Relaxed surfaces of LiInSiO4 (Pnma)

Miller indices refer to the conventional cell with roughly a = 10.5 Å, b = 6.0 Å, c = 4.8 Å. A slab's termination, or an adsorbate's site, needn't be the most stable one. Unless it was free, the lattice is the bulk crystal's, which may come from another functional.

A (010) slab (8 In, 8 Li, 32 O and 8 Si atoms), relaxed in r2SCAN+rVV10:
56
Lattice="4.8291 0 0 0 10.4552 0 0 0 26.4421" pbc="T T F"
Li 2.233 4.962 7.295
O 1.082 3.385 7.427
O 1.571 8.365 7.526
O 0.794 5.735 8.422
O 1.575 0.48 8.502
O 3.499 4.094 8.547
Si 0.28 4.201 8.577
Si 2.145 9.417 8.604
In 2.363 2.303 8.755
In 0.04 7.641 8.76
O 3.743 9.375 8.77
O 1.01 3.594 9.959
O 1.359 8.855 10.018
Li 0.04 10.417 10.072
Li 2.35 5.165 10.307
O 3.527 1.7 10.431
O 3.715 6.873 10.406
O 1.221 6.218 11.65
Si 2.81 0.902 11.699
O 1.207 1.021 11.67
In 0.098 2.875 11.732
O 3.781 4.643 11.732
Si 4.444 6.127 11.69
In 2.328 8.113 11.706
O 3.465 9.882 11.762
O 3.53 1.702 12.969
O 3.736 6.937 12.954
Li 0.022 10.435 13.172
Li 2.437 5.248 13.27
O 1.115 3.526 13.473
O 1.322 8.746 13.488
O 1.366 0.584 14.711
In 2.513 2.352 14.71
Si 0.396 4.326 14.743
O 1.05 5.801 14.68
In 4.743 7.57 14.736
O 3.621 4.207 14.773
O 3.635 9.464 14.792
Si 2.03 9.556 14.752
O 1.113 3.528 16.011
O 1.3 8.809 16.036
Li 4.765 0.062 16.135
Li 2.454 5.265 16.37
O 3.774 6.828 16.424
O 3.424 1.634 16.483
In 4.778 2.925 17.687
O 1.328 6.307 17.672
In 2.454 8.042 17.682
Si 4.559 6.266 17.838
Si 2.695 1.026 17.866
O 1.085 1.133 17.896
O 3.99 4.748 17.94
O 3.209 9.948 18.02
O 3.986 7.318 18.916
O 3.496 1.843 19.015
Li 4.648 0.266 19.147

A (101) slab (12 In, 12 Li, 48 O and 12 Si atoms), relaxed in r2SCAN+rVV10:
84
Lattice="6.0511 0 0 0 11.5166 0 0 0 27.4921" pbc="T T F"
Li 3.226 11.089 7.41
O 3.171 3.585 7.606
O 5.854 3.75 7.631
Li 0.084 5.616 7.641
O 4.502 9.944 7.84
O 1.566 10.304 8.168
In 1.475 2.782 8.384
Si 4.458 4.026 8.484
O 4.554 5.658 8.712
O 1.432 6.314 8.774
O 2.784 0.941 8.868
In 1.543 8.391 8.861
O 0.284 1.061 8.991
Si 4.552 9.524 9.34
Si 1.489 11.5 9.287
O 3.319 8.486 9.825
O 5.787 8.49 9.784
O 4.494 3.295 9.958
In 4.526 1.192 10.147
O 1.496 3.87 10.143
Si 1.495 5.481 10.177
In 4.538 6.775 10.486
O 4.558 10.64 10.532
O 1.508 10.934 10.798
O 2.764 5.866 11.147
O 0.238 5.849 11.181
Li 3.036 3.739 11.525
Li 6.036 3.749 11.567
Li 3.097 9.503 11.599
Li 5.998 9.506 11.592
O 3.257 1.672 11.965
O 5.794 1.678 11.973
O 4.547 8.066 12.266
In 1.499 0.662 12.595
O 1.514 8.369 12.553
Si 4.524 2.06 12.972
In 1.51 6.298 12.951
O 4.523 3.681 13.075
O 1.499 4.16 13.115
O 0.251 10.492 13.381
O 2.775 10.494 13.37
Si 1.516 9.477 13.735
Si 4.542 7.482 13.757
O 3.276 6.466 14.111
O 5.8 6.464 14.123
O 4.524 1.282 14.377
O 1.497 1.761 14.418
Si 1.499 3.382 14.521
In 4.535 10.66 14.541
In 4.525 4.78 14.897
O 4.539 8.589 14.94
O 1.521 8.893 15.226
O 0.232 3.769 15.527
O 2.768 3.764 15.519
Li 3.011 1.693 15.925
Li 0.072 7.455 15.893
Li 2.972 7.452 15.9
Li 0.01 1.703 15.967
O 3.263 11.109 16.312
O 5.79 11.092 16.345
O 4.533 6.025 16.694
O 1.533 6.318 16.96
In 1.513 10.183 17.006
O 4.521 1.572 17.349
In 1.5 4.25 17.345
Si 4.52 11.478 17.315
O 1.468 2.147 17.534
O 0.294 8.472 17.667
O 2.761 8.468 17.708
Si 4.514 5.458 18.205
Si 1.526 7.434 18.153
O 3.309 4.381 18.501
O 5.809 4.501 18.624
In 4.569 8.568 18.631
O 4.457 10.645 18.719
O 1.529 11.301 18.78
Si 1.432 1.416 19.009
In 4.5 2.66 19.108
O 4.592 6.654 19.324
O 1.476 7.014 19.652
O 2.829 1.692 19.861
O 0.145 1.857 19.886
Li 3.11 11.342 19.851
Li 0.201 5.87 20.082

A (010) slab (12 In, 12 Li, 48 O and 12 Si atoms), relaxed in r2SCAN+rVV10 with the first 34 atoms held:
84
Lattice="4.8291 0 0 0 10.4552 0 0 0 32.4932" pbc="T T F"
O 3.532 1.695 12.974
O 3.712 6.923 12.974
Li 0 0 13.221
Li 2.415 5.228 13.221
O 1.117 3.532 13.468
O 1.297 8.76 13.468
O 1.397 0.579 14.734
In 2.532 2.351 14.734
O 3.607 4.226 14.734
Si 0.382 4.315 14.734
O 1.017 5.806 14.734
In 4.711 7.579 14.734
Si 2.032 9.542 14.734
O 3.636 9.454 14.734
O 1.117 3.532 16
O 1.297 8.76 16
Li 0 0 16.247
Li 2.415 5.228 16.247
O 3.532 1.695 16.494
O 3.712 6.923 16.494
Si 2.797 0.913 17.759
O 1.193 1.002 17.759
In 0.118 2.877 17.759
O 3.812 4.649 17.759
Si 4.447 6.141 17.759
O 1.222 6.229 17.759
In 2.297 8.104 17.759
O 3.432 9.876 17.759
O 3.532 1.695 19.025
O 3.712 6.923 19.025
Li 0 0 19.272
Li 2.415 5.228 19.272
O 1.117 3.532 19.519
O 1.297 8.76 19.519
Li 2.223 4.968 7.298
O 1.072 3.392 7.431
O 1.559 8.37 7.525
O 0.785 5.741 8.432
O 1.565 0.484 8.506
O 3.489 4.1 8.548
Si 0.27 4.207 8.581
Si 2.133 9.421 8.604
In 2.353 2.307 8.759
In 0.028 7.647 8.762
O 3.731 9.379 8.769
O 1.001 3.6 9.963
O 1.349 8.854 10.017
Li 0.029 10.415 10.086
Li 2.337 5.171 10.303
O 3.519 1.708 10.435
O 3.707 6.885 10.421
Si 2.805 0.904 11.703
O 1.203 1.028 11.676
In 0.091 2.874 11.733
O 3.767 4.644 11.724
Si 4.429 6.128 11.702
O 1.207 6.218 11.672
In 2.318 8.122 11.709
O 3.461 9.884 11.751
O 1.046 5.798 20.742
O 1.353 0.584 20.77
In 2.505 2.353 20.761
O 3.618 4.2 20.818
Si 0.391 4.324 20.791
In 4.732 7.56 20.784
O 3.622 9.465 20.822
Si 2.015 9.555 20.792
O 1.104 3.519 22.058
O 1.293 8.797 22.072
Li 4.752 0.056 22.19
Li 2.444 5.268 22.407
O 3.415 1.628 22.531
O 3.764 6.829 22.476
In 4.767 2.921 23.734
O 1.317 6.304 23.724
In 2.442 8.036 23.731
Si 2.684 1.021 23.912
O 1.075 1.128 23.945
Si 4.548 6.262 23.889
O 3.979 4.744 23.987
O 3.199 9.942 24.061
O 3.973 7.313 24.968
O 3.486 1.836 25.062
Li 4.637 0.26 25.195
